Relaxed structures: amorphous SiO2/HfO2 with an oxide layer of 75% B and 25% Th

Each slab has the added oxide between SiO2 below and HfO2 above. Learned potentials melted, quenched and relaxed it. DFT then relaxed only its middle, for up to 12 steps.

A slab (B6Hf24O109Si24Th2), relaxed in r2SCAN:
165
Lattice="10.5 0 0 0 10.5 0 0 0 29" pbc="T T F"
O 4.413 2.258 5.299
O 3.94 5.146 5.349
O 2.058 3.404 5.487
O 4.41 7.723 5.603
O 5.436 10.142 5.69
O 2.868 0.084 5.759
Si 3.628 3.621 5.832
O 1.858 6.798 5.758
O 9.622 7.086 5.807
Si 4.308 0.776 6.047
O 0.536 1.276 5.996
O 7.02 7.79 5.964
Si 3.434 6.524 6.085
O 0.703 9.109 6.177
O 10.113 3.799 6.328
Si 5.616 8.594 6.254
Si 0.883 2.815 6.417
O 7.891 5.193 6.437
Si 0.564 7.515 6.435
Si 1.424 10.497 6.496
Si 8.194 6.815 6.558
O 8.135 2.381 7.149
Si 8.693 3.921 7.101
O 3.928 3.719 7.421
O 4.317 1.161 7.639
O 3.536 6.479 7.695
O 1.507 2.741 7.933
O 5.439 8.671 7.87
O 0.491 7.145 8.031
O 1.609 0.13 8.118
O 8.406 7.182 8.139
O 6.822 0.281 8.167
Si 7.302 1.797 8.433
Si 4.563 2.6 8.376
O 6.127 2.892 8.474
O 8.848 4.271 8.662
Si 1.221 1.483 8.92
Si 6.03 9.64 9.021
Si 9.74 7.282 9.077
O 10.142 1.574 9.175
Si 3.581 6.563 9.331
O 5.167 6.588 9.799
O 2.713 7.868 9.829
O 9.803 8.76 9.753
O 4.122 2.608 9.895
O 7.785 1.801 9.973
O 7.081 8.927 10.019
O 4.823 10.132 9.982
Si 8.824 4.737 10.196
O 9.697 6.117 10.217
O 2.981 5.345 10.269
O 1.917 1.5 10.377
Si 9.294 1.91 10.508
O 7.303 5.05 10.638
O 9.465 3.458 11.028
Si 6.027 5.958 11.047
Si 3.234 2.077 11.114
Si 9.927 9.551 11.185
Si 2.162 8.363 11.297
O 1.04 9.55 11.387
O 9.563 0.637 11.461
Si 7.175 8.665 11.616
Si 4.6 10.032 11.587
Si 3.393 4.876 11.803
O 5.01 5.051 11.916
O 6.612 7.194 11.935
O 4.047 0.992 12.033
O 2.931 3.34 12.03
O 1.343 7.219 12.045
O 3.535 8.908 12.002
O 8.722 8.837 12.069
O 6.098 9.778 12.262
O 2.697 5.636 13.028
B 1.483 6.296 13.069
O 0.52 6.069 13.928
Th 6.194 0.591 14.701
O 8.169 9.986 14.709
O 10.264 8.668 14.865
O 4.933 9.492 14.942
B 8.881 8.883 14.959
O 7.424 2.836 15.063
O 9.389 4.221 15.1
B 8.778 3.074 15.327
O 4.576 2.38 15.448
O 8.28 7.692 15.356
O 2.069 8.992 15.398
O 1.38 2.074 15.455
Hf 9.817 6.142 15.53
B 0.799 9.398 15.464
B 0.273 1.397 15.81
O 9.468 1.96 15.915
O 0.302 0.036 16.201
O 5.482 6.973 16.238
Hf 3.818 8.706 16.45
Hf 6.027 3.179 16.623
Hf 2.908 2.158 16.747
B 4.567 6.119 16.761
O 6.522 1.057 16.908
O 0.596 6.363 16.92
O 3.334 6.63 16.878
O 8.311 5.814 17.026
O 3.642 0.265 17.067
O 4.994 4.896 17.228
Hf 7.192 7.732 17.196
O 2.33 3.826 17.747
O 7.621 3.316 17.828
O 5.508 9.009 17.795
O 8.387 9.319 17.804
O 2.494 8.566 18.149
O 4.815 2.482 18.166
Th 8.633 1.334 18.335
O 1.515 1.46 18.303
Hf 5.142 0.348 18.575
Hf 1.65 6.691 18.552
Hf 8.521 4.902 18.831
O 9.817 3.146 19.023
O 7.782 7.142 18.98
Hf 1.616 10.063 19.088
O 0.317 8.224 19.191
Hf 4.623 4.269 19.324
Hf 1.412 3.26 19.405
O 0.034 5.528 19.549
O 6.907 0.441 19.591
O 3.264 5.784 19.561
Hf 8.971 8.618 19.603
O 3.42 0.145 19.704
O 10.124 0.093 19.653
O 6.667 4.9 19.673
O 3.246 3.244 20.184
O 5.06 1.848 21.276
O 8.56 1.848 21.276
O 1.558 1.85 21.278
O 1.558 7.101 21.285
O 5.058 7.099 21.28
O 8.563 7.098 21.283
O 1.561 4.575 21.478
O 5.06 4.574 21.476
O 8.562 4.573 21.476
O 1.561 9.823 21.475
O 5.061 9.822 21.473
O 8.565 9.821 21.475
Hf 3.311 0.438 21.761
Hf 6.814 0.436 21.76
Hf 10.312 0.438 21.762
Hf 3.31 5.689 21.768
Hf 6.812 5.687 21.767
Hf 10.311 5.689 21.77
Hf 1.56 3.101 22.864
Hf 5.06 3.099 22.861
Hf 8.561 3.099 22.862
Hf 1.561 8.354 22.868
Hf 5.062 8.352 22.864
Hf 8.563 8.351 22.866
O 3.313 1.807 23.231
O 6.811 1.807 23.23
O 10.308 1.805 23.235
O 3.316 7.058 23.24
O 6.809 7.059 23.235
O 10.309 7.056 23.244
O 3.31 4.247 23.291
O 6.811 4.247 23.289
O 10.311 4.246 23.292
O 3.31 9.5 23.288
O 6.813 9.499 23.287
O 10.313 9.498 23.291

A slab (B6Hf24O109Si24Th2), relaxed in r2SCAN:
165
Lattice="10.5 0 0 0 10.5 0 0 0 29" pbc="T T F"
O 0.461 9.756 5.279
O 0.655 1.933 5.384
O 9.621 7.134 5.474
O 3.019 0.403 5.712
O 9.746 4.379 5.778
Si 1.363 0.512 5.888
Si 9.87 8.713 5.973
O 8.379 9.39 5.962
Si 10.28 2.947 6.369
Si 9.252 5.818 6.422
O 5.738 10.232 6.392
O 7.651 5.815 6.827
O 3.642 8.702 6.83
Si 4.124 10.233 6.769
O 8.962 2.128 6.907
O 4.944 6.432 6.905
Si 7.14 9.61 7.019
O 2.16 6.698 7.368
O 0.056 8.493 7.425
O 1.25 0.537 7.505
Si 3.674 7.267 7.541
Si 6.43 6.566 7.62
O 0.745 3.134 7.685
O 6.796 8.162 7.683
O 10.139 5.967 7.778
Si 0.728 7.141 8.021
O 7.773 0.113 8.133
O 4.055 0.388 8.263
Si 8.644 1.46 8.359
Si 0.999 1.764 8.541
O 2.775 2.441 8.681
O 10.005 1.065 9.031
O 6.143 5.999 9.142
O 3.961 7.389 9.136
O 7.851 2.606 9.224
Si 3.936 1.578 9.307
O 0.972 7.411 9.576
O 5.382 2.216 9.714
Si 4.947 6.561 10.109
O 1.059 2.103 10.274
Si 6.826 2.194 10.389
O 3.463 1.098 10.822
O 7.463 0.754 10.939
O 4.167 5.412 11.039
Si 0.93 7.368 11.144
O 5.497 7.636 11.174
Si 2.182 1.927 11.347
O 1.692 6.014 11.642
O 6.882 3.157 11.746
O 9.917 7.242 11.683
O 1.558 8.754 11.734
O 9.944 10.242 11.833
Si 8.74 0.802 11.929
O 9.317 2.332 12.015
O 2.656 3.397 12.019
Si 2.898 5.001 11.952
O 8.636 5.008 12.249
Si 0.894 10.018 12.505
O 1.67 0.961 12.608
Si 8.267 3.466 12.569
Si 8.869 6.55 12.657
O 7.537 7.44 12.723
Si 5.952 7.734 12.702
O 5.492 9.194 13.316
O 8.09 0.487 13.391
O 5.194 6.652 13.629
O 2.959 5.29 13.675
O 0.799 9.599 14.106
O 8.386 3.215 14.18
O 9.529 6.56 14.159
O 2.964 8.559 14.175
Si 4.421 9.381 14.527
O 1.35 3.788 14.634
B 1.969 4.989 14.646
O 3.981 0.411 14.74
B 1.859 9.162 14.843
Si 7.845 0.111 14.887
O 7.789 9 15.042
Hf 4.029 6.643 15.185
Th 3.466 2.44 15.306
O 6.482 0.804 15.448
B 9.062 6.245 15.373
Th 10.015 2.768 15.612
O 2.026 5.804 15.737
O 4.838 8.402 15.776
O 8.981 0.647 15.919
O 9.131 5.024 15.949
O 4.926 5.07 15.942
O 1.704 1.577 16.178
B 7.88 8.368 16.222
O 1.948 9.295 16.182
O 8.512 7.154 16.279
B 6.223 1.46 16.61
O 5.152 2.252 16.738
O 7.471 8.957 17.402
O 3.139 3.724 17.512
Hf 1.499 0.065 17.644
O 0.074 3.963 17.616
O 7.05 1.311 17.73
O 7.068 4.015 17.692
O 3.512 6.476 17.782
O 10.317 9.367 17.77
O 10.309 1.407 17.86
Hf 5.272 5.118 17.877
O 6.812 6.444 17.94
O 0.018 6.498 17.947
Hf 1.712 5.29 17.982
Hf 8.66 5.371 17.991
Hf 8.731 0.074 18.125
O 3.553 0.605 18.206
B 4.595 0.132 18.967
O 1.875 9.065 19.119
O 4.981 9.313 19.078
Hf 3.353 2.611 19.221
Hf 0.008 2.778 19.34
Hf 7.011 2.752 19.271
Hf 3.441 7.801 19.318
Hf 6.962 7.942 19.267
Hf 10.476 8.003 19.261
O 5.124 3.728 19.401
O 8.751 3.925 19.499
O 1.741 3.934 19.568
O 8.619 9.177 19.631
O 5.174 1.157 19.732
O 1.636 1.383 19.692
O 1.761 6.592 19.748
O 8.644 6.677 19.689
O 8.625 1.385 19.763
O 5.191 6.707 19.789
O 3.429 2.517 21.41
O 6.931 2.518 21.411
O 10.432 2.516 21.413
O 3.432 7.768 21.408
O 6.934 7.769 21.407
O 10.434 7.769 21.407
O 3.432 5.241 21.606
O 6.929 5.24 21.605
O 10.428 5.241 21.607
O 3.431 10.49 21.603
O 6.933 10.492 21.605
O 10.431 10.489 21.607
Hf 1.681 1.104 21.895
Hf 5.182 1.105 21.892
Hf 8.683 1.106 21.896
Hf 1.68 6.354 21.891
Hf 5.181 6.356 21.892
Hf 8.679 6.354 21.893
Hf 3.43 3.768 22.995
Hf 6.928 3.768 22.995
Hf 10.43 3.768 22.997
Hf 3.431 9.018 22.993
Hf 6.932 9.019 22.993
Hf 10.431 9.016 22.994
O 1.681 2.473 23.368
O 5.18 2.472 23.365
O 8.682 2.474 23.368
O 1.681 4.914 23.418
O 5.18 4.914 23.42
O 8.677 4.914 23.421
O 1.68 7.723 23.362
O 5.183 7.724 23.363
O 8.681 7.723 23.364
O 1.682 10.164 23.42
O 5.18 10.164 23.417
O 8.68 10.165 23.422

A slab (B6Hf24O109Si24Th2), relaxed in r2SCAN:
165
Lattice="10.5 0 0 0 10.5 0 0 0 29" pbc="T T F"
O 3.448 8.718 5.254
O 0.634 7.739 5.409
O 6.03 9.548 5.384
O 8.596 8.468 5.742
O 4.009 0.845 5.851
O 7.993 0.663 6.016
Si 2.166 7.961 5.98
Si 4.506 9.771 5.965
O 9.42 3.087 6.134
O 9.349 5.873 6.226
O 2.666 6.396 6.206
Si 7.485 9.611 6.157
O 3.148 3.468 6.318
Si 9.773 7.464 6.298
O 10.472 0.589 6.4
Si 9.185 1.55 6.694
Si 3.411 1.947 6.913
Si 9.834 4.478 6.939
Si 2.521 4.906 6.914
O 0.948 4.583 7.088
O 1.863 9.152 7.094
Si 1.078 0.036 7.456
O 2.069 1.305 7.571
O 4.611 9.432 7.563
O 7.209 9.273 7.72
O 10.144 7.732 7.875
O 4.399 2.02 8.21
O 8.902 1.745 8.294
O 3.348 5.159 8.271
O 9.188 4.302 8.428
Si 5.838 8.989 8.518
O 0.243 10.16 8.796
O 5.655 7.423 8.906
Si 10.364 8.622 9.207
Si 9.307 2.951 9.324
Si 4.497 2.258 9.774
O 6.064 2.561 9.826
O 0.331 3.081 9.903
Si 3.315 5.023 9.889
O 5.955 9.861 9.885
O 1.009 7.934 10.158
O 9.032 8.692 10.157
O 3.622 3.497 10.297
Si 5.84 6.789 10.402
O 1.82 5.258 10.456
O 7.157 5.843 10.614
O 4.454 5.94 10.604
O 8.409 2.877 10.661
O 4.035 1.049 10.75
Si 0.554 4.354 10.918
O 9.72 5.252 10.882
Si 6.948 2.376 11.137
O 2.587 9.536 11.409
O 6.084 7.978 11.457
Si 6.397 9.631 11.464
O 7.048 0.812 11.569
Si 8.404 5.74 11.669
Si 1.453 8.427 11.654
Si 2.943 0.542 11.811
Si 9.15 8.605 11.784
O 1.667 1.496 11.926
O 0.1 9.161 12.242
O 8.932 7.127 12.314
O 6.232 3.066 12.37
O 0.691 3.843 12.444
O 7.893 9.409 12.42
O 1.98 7.324 12.702
O 5.481 9.929 12.831
O 7.899 4.934 12.957
Si 1.617 2.682 13.062
O 3.516 0.551 13.36
O 3.051 3.249 13.434
B 4.852 0.427 13.546
Hf 7.471 0.499 13.78
Th 5.047 4.138 13.94
O 4.098 6.181 13.874
O 8.995 1.706 13.989
Si 2.836 7.124 14.104
O 5.629 1.22 14.298
O 0.891 1.949 14.36
B 8.036 4.997 14.352
B 10.098 1.594 14.777
O 9.19 5.526 14.866
O 3.087 8.535 14.853
O 6.98 4.556 15.063
O 0.293 8.636 15.08
O 1.768 6.314 15.187
O 7.686 9.826 15.277
Th 1.769 10.138 15.725
Hf 10.027 7.016 15.792
O 10.086 0.949 15.965
O 4.031 3.755 16.051
O 3.503 1.327 16.2
O 8.42 7.878 16.436
B 8.098 9.205 16.427
B 3.424 2.64 16.538
B 2.028 6.308 16.546
O 3.251 6.333 17.114
O 0.866 6.388 17.328
O 8.191 9.957 17.574
O 3.066 9.606 17.711
O 2.911 2.846 17.822
O 0.551 9.9 17.757
O 5.531 9.677 17.943
O 0.146 2.632 17.974
O 5.462 2.691 18.033
O 5.554 6.246 17.977
Hf 9.709 0.902 18.075
Hf 4.321 4.548 18.135
Hf 4.336 7.96 18.218
Hf 4.281 0.868 18.276
O 7.868 4.502 19.155
O 8.033 1.198 19.277
O 2.724 4.753 19.312
Hf 1.451 2.846 19.378
O 2.762 7.779 19.428
O 7.908 7.93 19.402
Hf 1.623 9.616 19.423
Hf 6.996 9.703 19.367
O 2.748 0.941 19.529
Hf 6.849 2.839 19.489
Hf 1.289 6.246 19.495
Hf 6.933 6.232 19.487
O 0.239 0.878 19.889
O 5.524 0.903 19.915
O 0.286 4.524 19.944
O 5.402 4.482 19.919
O 0.304 7.994 19.923
O 5.422 8.017 19.912
O 1.396 2.738 21.556
O 6.646 2.728 21.558
O 1.399 6.226 21.551
O 6.648 6.23 21.554
O 1.398 9.729 21.556
O 6.649 9.724 21.557
O 9.369 2.732 21.748
O 4.123 6.227 21.747
O 9.372 6.23 21.744
O 4.122 9.726 21.748
O 4.121 2.727 21.75
O 9.374 9.733 21.75
Hf 5.237 0.977 22.041
Hf 10.487 0.983 22.04
Hf 5.238 4.479 22.04
Hf 10.489 4.481 22.038
Hf 5.241 7.977 22.041
Hf 10.489 7.979 22.035
Hf 2.652 2.729 23.139
Hf 7.903 2.729 23.14
Hf 2.653 6.227 23.136
Hf 7.906 6.228 23.138
Hf 2.654 9.726 23.138
Hf 7.904 9.727 23.139
O 1.36 0.984 23.51
O 6.609 0.978 23.51
O 1.361 4.485 23.513
O 6.612 4.481 23.51
O 1.362 7.978 23.507
O 6.613 7.979 23.514
O 3.8 0.976 23.563
O 9.05 0.98 23.566
O 3.803 4.478 23.564
O 9.053 4.479 23.563
O 3.802 7.977 23.564
O 9.054 7.978 23.56

A slab (B6Hf24O109Si24Th2), relaxed in r2SCAN:
165
Lattice="10.5 0 0 0 10.5 0 0 0 29" pbc="T T F"
O 6.463 9.793 5.398
O 0.962 0.732 5.451
O 8.982 10.395 5.459
O 8.366 7.775 5.636
O 3.79 0.089 5.679
O 9.45 2.54 5.699
O 7.145 3.904 5.779
O 9.337 5.275 6.009
Si 7.912 9.303 5.977
Si 9.97 1.032 6.059
O 4.889 5.607 6.082
O 4.597 8.189 6.126
Si 5.062 9.721 6.236
Si 2.286 0.317 6.315
O 4.737 3.018 6.322
Si 8.681 3.822 6.346
Si 5.747 4.28 6.513
Si 9.066 6.73 6.691
Si 4.341 6.861 6.987
O 0.046 7.358 7.021
O 1.889 9.407 7.027
O 2.49 1.681 7.189
O 2.732 6.909 7.332
Si 3.699 2.698 7.511
Si 1.471 7.931 7.584
O 7.829 9.237 7.611
O 9.979 0.842 7.675
O 5.452 10.163 7.775
O 8.748 3.639 7.966
O 8.011 6.479 7.95
O 3.157 4.156 8.052
O 6.177 4.528 8.064
O 5.326 6.929 8.296
O 4.516 2.015 8.73
O 0.675 4.201 8.691
Si 6.609 5.971 8.671
Si 6.807 9.943 8.665
O 7.815 0.643 9.184
Si 9.448 0.819 9.204
O 1.237 8.181 9.208
Si 9.697 3.731 9.272
Si 2.162 4.089 9.329
O 9.782 2.244 9.896
O 10.255 10.194 10.038
O 6.211 9.439 10.104
Si 4.046 2.178 10.236
O 2.494 2.704 10.177
O 6.799 5.918 10.235
O 2.588 5.3 10.259
O 9.107 4.701 10.443
Si 0.743 8.995 10.545
O 5.009 3.301 10.828
O 4.368 0.782 10.955
O 3.384 7.478 11.196
Si 7.863 5.319 11.303
Si 5.602 10.314 11.337
O 2.047 9.594 11.426
Si 3.211 5.934 11.584
O 10.426 8.13 11.64
O 4.698 5.494 12.099
O 6.716 0.614 12.188
Si 5.435 4.054 12.162
O 7.042 4.198 12.176
Si 3.195 8.728 12.185
O 8.145 6.526 12.301
O 4.785 9.297 12.341
O 2.197 5.657 12.791
B 7.834 0.212 12.92
O 7.996 9.379 13.147
Hf 9.319 7.773 13.263
O 8.697 1.182 13.359
O 4.818 3.215 13.387
O 3.093 8.234 13.726
O 10.133 5.87 13.998
B 8.727 2.142 14.339
O 9.655 3.18 14.267
Th 5.574 8.178 14.512
O 0.431 8.311 14.511
Th 1.92 6.391 14.762
Si 4.318 3.034 14.89
Si 9.586 4.674 14.961
O 4.377 6.365 15.098
O 8.08 7.706 15.106
O 4.237 1.468 15.208
O 2.848 3.739 15.176
O 7.873 2.071 15.405
O 8.073 4.845 15.507
O 4.989 9.823 15.7
O 5.337 3.788 15.893
B 0.28 8.479 15.868
B 4.384 0.474 16.16
O 0.197 4.838 16.209
B 7.757 7.369 16.378
O 10.358 9.617 16.422
B 2.448 3.637 16.529
O 6.386 7.267 16.594
O 0.7 7.399 16.647
Hf 7.184 3.438 16.672
O 1.621 2.716 16.985
Hf 4.865 5.874 16.995
O 3.953 0.671 17.428
O 3.067 4.619 17.351
O 8.585 7.297 17.512
O 3.845 7.416 17.585
O 9.178 1.034 17.874
O 8.867 4.186 17.896
O 6.297 4.853 17.925
Hf 10.391 5.974 18.027
Hf 10.401 2.711 18.155
Hf 0.083 10.059 18.328
O 6.87 2.503 18.613
O 1.909 9.418 18.655
O 1.057 1.227 18.992
O 0.757 4.269 19.023
O 1.464 6.584 19.089
O 6.908 9.7 19.12
Hf 3.061 0.713 19.19
Hf 3.03 7.852 19.297
Hf 7.819 0.968 19.368
Hf 7.747 7.935 19.417
Hf 2.691 4.477 19.456
Hf 7.606 4.652 19.474
O 3.614 2.671 19.751
O 9.198 6.108 19.757
O 6.658 6.392 19.79
O 9.405 9.433 19.797
O 9.221 2.575 19.94
O 3.926 5.983 19.874
O 4.043 9.61 19.934
O 2.779 0.862 21.522
O 8.032 0.867 21.508
O 2.78 4.351 21.529
O 8.033 4.363 21.508
O 2.782 7.849 21.521
O 8.035 7.861 21.505
O 0.057 0.863 21.717
O 5.303 0.863 21.705
O 0.058 4.362 21.72
O 5.305 4.361 21.711
O 0.06 7.864 21.712
O 5.306 7.859 21.702
Hf 4.185 2.611 22.007
Hf 9.442 2.614 22
Hf 4.188 6.109 22.006
Hf 9.443 6.114 21.996
Hf 4.189 9.61 21.999
Hf 9.444 9.613 21.997
Hf 1.525 0.859 23.108
Hf 6.773 0.864 23.09
Hf 1.523 4.358 23.113
Hf 6.777 4.364 23.093
Hf 1.525 7.859 23.106
Hf 6.776 7.863 23.088
O 0.373 2.611 23.537
O 2.816 2.604 23.486
O 5.624 2.613 23.527
O 8.064 2.617 23.465
O 0.372 6.114 23.533
O 2.815 6.108 23.481
O 5.625 6.117 23.527
O 8.065 6.117 23.46
O 0.374 9.611 23.534
O 2.816 9.605 23.47
O 5.625 9.613 23.52
O 8.064 9.614 23.458

A slab (B6Hf24O109Si24Th2), relaxed in r2SCAN:
165
Lattice="10.5 0 0 0 10.5 0 0 0 29" pbc="T T F"
O 3.967 4.629 5.147
O 3.258 1.998 5.383
O 1.226 3.705 5.439
O 4.621 7.228 5.48
Si 2.859 3.557 5.742
O 6.643 5.344 5.81
Si 5.016 5.669 5.894
O 6.356 9.007 6.145
O 9.648 1.973 6.211
O 9.304 4.615 6.19
O 8.404 7.239 6.248
O 3.869 9.921 6.199
Si 10.417 3.417 6.421
Si 4.815 8.59 6.414
O 8.76 9.915 6.372
Si 3.644 0.997 6.629
Si 8.084 5.656 6.575
Si 7.81 8.662 6.777
Si 8.967 0.831 7.16
O 5.014 1.647 7.218
O 2.965 3.715 7.354
O 4.716 5.544 7.472
O 7.546 1.38 7.718
O 2.458 1.23 7.772
O 0.539 3.223 7.94
O 4.599 8.04 7.944
O 2.336 6.853 8.128
O 8.011 5.58 8.204
Si 2.073 2.758 8.306
Si 6.07 1.26 8.365
Si 3.93 6.607 8.37
O 7.625 8.585 8.41
O 9.85 0.458 8.454
O 5.637 10.237 8.733
O 10.43 6.488 8.928
O 0.984 8.976 9.019
Si 1.229 7.393 9.187
Si 9.054 5.788 9.409
Si 6.568 9.152 9.504
O 5.925 2.173 9.661
Si 0.105 10.187 9.713
O 2.578 3.167 9.779
O 4.077 6.086 9.885
O 9.373 4.343 10.053
O 5.748 8.039 10.346
O 0.899 0.885 10.509
O 8.323 6.679 10.528
O 7.322 10.033 10.632
O 1.813 7.161 10.703
O 9.879 9.41 10.967
Si 6.036 2.472 11.237
Si 3.141 6.379 11.171
Si 3.079 3.438 11.296
O 7.396 3.275 11.462
Si 8.919 3.8 11.515
O 4.664 3.262 11.575
O 2.773 4.956 11.824
Si 0.779 1.716 11.933
O 9.989 2.684 11.902
Si 5.581 7.728 11.94
Si 8.148 6.459 12.131
O 6.1 1.188 12.217
O 2.19 2.461 12.183
O 4.046 7.213 12.25
Si 6.916 10.301 12.193
O 6.538 6.507 12.399
O 8.853 5.065 12.528
Si 9.483 9.167 12.544
O 5.921 9.112 12.693
O 8.822 7.728 12.802
O 8.342 10.28 12.953
O 0.614 0.856 13.249
O 0.224 9.115 13.58
B 0.88 10.241 13.988
O 1.414 5.174 14.756
Th 3.6 5.785 14.925
O 1.75 10.274 15.008
O 5.407 6.974 15.498
O 5.057 10.241 15.604
O 8.428 5.637 15.72
O 2.974 7.587 15.729
B 1.279 4.87 16.047
O 4.84 2.034 16.25
O 5.185 4.379 16.287
B 5.45 0.793 16.384
B 1.599 10.075 16.379
Hf 4.521 8.603 16.55
O 0.045 4.746 16.71
B 9.346 5.516 16.651
O 2.482 4.761 16.752
B 4.905 3.213 16.949
O 0.372 10.079 16.947
Th 6.665 6.079 17.194
O 2.752 9.987 17.151
O 6.408 0.626 17.336
O 6.411 8.286 17.399
O 9.041 5.972 17.943
O 4.43 6.388 18.25
O 4.608 3.302 18.335
O 1.419 3.352 18.733
O 8.512 3.431 18.67
O 8.505 8.498 18.701
Hf 3.05 4.899 18.824
O 1.314 5.851 18.842
O 1.339 8.471 18.835
O 4.634 9.117 18.758
Hf 10.145 9.684 18.761
Hf 6.864 9.84 18.79
Hf 10.191 4.526 18.979
O 8.662 0.51 19.196
Hf 2.787 9.898 19.208
O 0.972 0.461 19.638
O 6.651 6.343 19.715
O 6.344 1.026 19.998
O 3.377 1.115 20.049
Hf 4.86 7.4 20.072
Hf 8.171 2.242 20.153
Hf 4.965 2.405 20.229
Hf 1.57 2.213 20.298
Hf 1.295 7.18 20.335
Hf 8.359 7.272 20.293
O 3.215 6.209 20.445
O 9.937 5.985 20.468
O 10.145 3.148 20.683
O 3.185 3.586 20.666
O 10.11 8.615 20.735
O 6.624 8.716 20.661
O 6.601 3.478 20.758
O 3.068 8.691 20.769
O 1.371 2.269 22.38
O 4.867 2.271 22.378
O 8.366 2.269 22.375
O 1.37 7.519 22.378
O 4.863 7.52 22.38
O 8.368 7.518 22.376
O 1.371 4.796 22.571
O 4.865 4.797 22.573
O 8.37 4.794 22.571
O 1.371 10.046 22.572
O 4.866 10.047 22.57
O 8.368 10.046 22.571
Hf 3.118 3.679 22.863
Hf 6.617 3.68 22.86
Hf 10.12 3.68 22.858
Hf 3.119 8.929 22.861
Hf 6.617 8.931 22.86
Hf 10.119 8.931 22.857
Hf 1.371 1.015 23.963
Hf 4.869 1.016 23.962
Hf 8.369 1.018 23.96
Hf 1.37 6.266 23.962
Hf 4.867 6.265 23.964
Hf 8.37 6.266 23.959
O 3.122 2.31 24.338
O 6.621 2.31 24.335
O 10.115 2.311 24.332
O 3.118 7.559 24.336
O 6.62 7.557 24.33
O 10.116 7.56 24.329
O 3.117 5.115 24.393
O 6.618 5.116 24.386
O 10.122 5.118 24.386
O 3.119 10.367 24.389
O 6.618 10.368 24.386
O 10.121 10.37 24.384

A slab (B6Hf24O109Si24Th2), relaxed in r2SCAN:
165
Lattice="10.5 0 0 0 10.5 0 0 0 29" pbc="T T F"
O 2.502 4.258 5.072
O 5.231 5.897 5.294
O 10.445 3.09 5.49
Si 3.899 4.96 5.721
O 7.493 2.953 5.915
O 4.702 3.563 6.049
O 7.966 6.501 5.95
Si 1.437 3.488 6.085
Si 9.06 3.06 6.43
Si 6.396 6.218 6.438
O 0.376 6.528 6.463
O 2.119 2.193 6.749
O 3.147 6.063 6.694
Si 6.14 3.351 6.798
Si 9.309 6.097 6.833
O 9.16 4.525 7.075
O 5.918 7.503 7.293
O 1.319 4.409 7.444
O 6.425 4.864 7.375
Si 1.668 5.991 7.384
O 9.197 1.808 7.464
O 5.834 2.175 7.867
O 5.696 10.062 8.032
O 3.481 0.656 8.113
Si 2.323 1.757 8.301
O 9.209 6.753 8.281
Si 5.029 0.92 8.532
Si 6.169 8.598 8.453
O 7.749 8.847 8.644
O 0.892 1.212 8.823
Si 9.854 1.72 8.946
O 1.892 6.64 8.864
Si 8.936 7.94 9.246
O 3.034 2.855 9.283
O 10.196 8.911 9.468
O 9.669 3.221 9.582
O 5.399 8.074 9.801
O 9.185 0.733 10.017
O 4.997 1.337 10.122
Si 4.162 2.696 10.467
Si 1.653 6.327 10.471
O 5.013 4.058 10.572
O 0.214 5.54 10.579
Si 10.066 10.037 10.634
O 8.618 7.232 10.666
Si 10.297 3.983 10.861
O 1.136 3.165 11.197
O 1.798 7.774 11.211
O 1.044 10.337 11.159
O 2.652 5.297 11.284
Si 5.672 7.669 11.352
O 6.111 6.14 11.508
O 7.087 3.661 11.82
O 3.462 2.726 11.943
Si 5.797 4.607 11.903
O 6.861 8.653 11.851
O 9.26 9.455 11.914
Si 2.308 3.865 12.039
Si 8.364 8.127 11.968
Si 1.797 9.195 12.023
O 9.507 3.83 12.259
O 4.56 7.95 12.476
O 3.143 9.962 12.455
Si 8.18 3.178 12.884
O 8.042 1.571 13.053
O 8.534 7.283 13.33
O 0.938 8.972 13.376
Si 4.331 9.318 13.351
O 1.835 4.153 13.546
O 5.309 4.511 13.479
O 5.586 10.298 13.536
Hf 7.218 0.456 14.42
O 7.902 3.803 14.369
B 7.724 7.587 14.385
B 0.843 8.126 14.41
O 1.598 6.991 14.495
O 3.831 8.892 14.832
Si 1.369 3.78 15.027
O 6.971 6.641 15.028
O 7.679 8.857 14.973
O 0.021 2.862 15.061
O 10.476 8.4 15.431
O 9.033 0.925 15.54
Th 6.253 4.323 15.507
B 10.291 1.597 15.56
O 6.166 1.681 15.604
O 2.623 2.981 15.698
B 1.688 6.444 15.748
O 1.294 5.151 15.925
O 0.743 0.845 16.155
Hf 9.995 9.824 16.623
Hf 4.064 8.637 16.743
O 2.193 7.227 16.786
Hf 7.122 7.671 16.907
B 2.784 2.894 17.037
O 5.173 6.912 17.076
O 5.907 9.539 17.087
O 8.388 6.129 17.158
Hf 5.506 1.185 17.462
O 4.074 2.804 17.532
O 3.724 0.061 17.611
O 8.378 9.171 17.665
O 6.567 3.243 17.77
O 9.761 4.308 17.794
B 9.499 5.643 17.787
O 1.86 3.023 18.024
O 0.635 9.337 18.214
O 10.392 6.473 18.453
O 3.538 8.312 18.72
Hf 1.571 7.404 18.783
O 7.068 0.903 18.861
O 10.024 1.432 18.872
O 6.817 7.52 18.968
Hf 0.03 3.282 19.257
O 2.869 5.972 19.33
Hf 7.29 9.456 19.404
O 4.787 1.4 19.594
Hf 3.325 2.869 19.638
Hf 3.588 10.183 19.647
Hf 6.918 2.823 19.653
Th 4.842 6.665 19.71
O 2.136 1.098 19.923
Hf 0.316 10.46 19.865
O 8.687 3.625 20.191
O 5.228 4.005 20.185
O 1.839 9.04 20.327
O 5.347 9.231 20.283
O 9.015 9.52 20.313
O 1.693 3.802 20.358
O 0.081 2.486 21.92
O 3.579 2.486 21.92
O 7.081 2.488 21.919
O 0.082 7.736 21.922
O 3.58 7.736 21.923
O 7.084 7.737 21.922
O 0.087 5.013 22.116
O 3.586 5.012 22.116
O 7.086 5.014 22.114
O 0.085 10.262 22.116
O 3.585 10.262 22.116
O 7.085 10.263 22.113
Hf 1.835 3.897 22.406
Hf 5.336 3.899 22.403
Hf 8.836 3.9 22.404
Hf 1.834 9.148 22.407
Hf 5.335 9.15 22.405
Hf 8.835 9.149 22.406
Hf 0.085 1.235 23.504
Hf 3.586 1.235 23.504
Hf 7.086 1.235 23.502
Hf 0.087 6.484 23.506
Hf 3.587 6.482 23.506
Hf 7.087 6.484 23.505
O 1.836 0.086 23.93
O 5.337 0.087 23.929
O 8.835 0.087 23.929
O 1.832 2.527 23.879
O 5.333 2.529 23.875
O 8.832 2.529 23.875
O 1.838 5.336 23.931
O 5.338 5.337 23.93
O 8.836 5.337 23.929
O 1.832 7.777 23.881
O 5.333 7.778 23.877
O 8.835 7.779 23.879
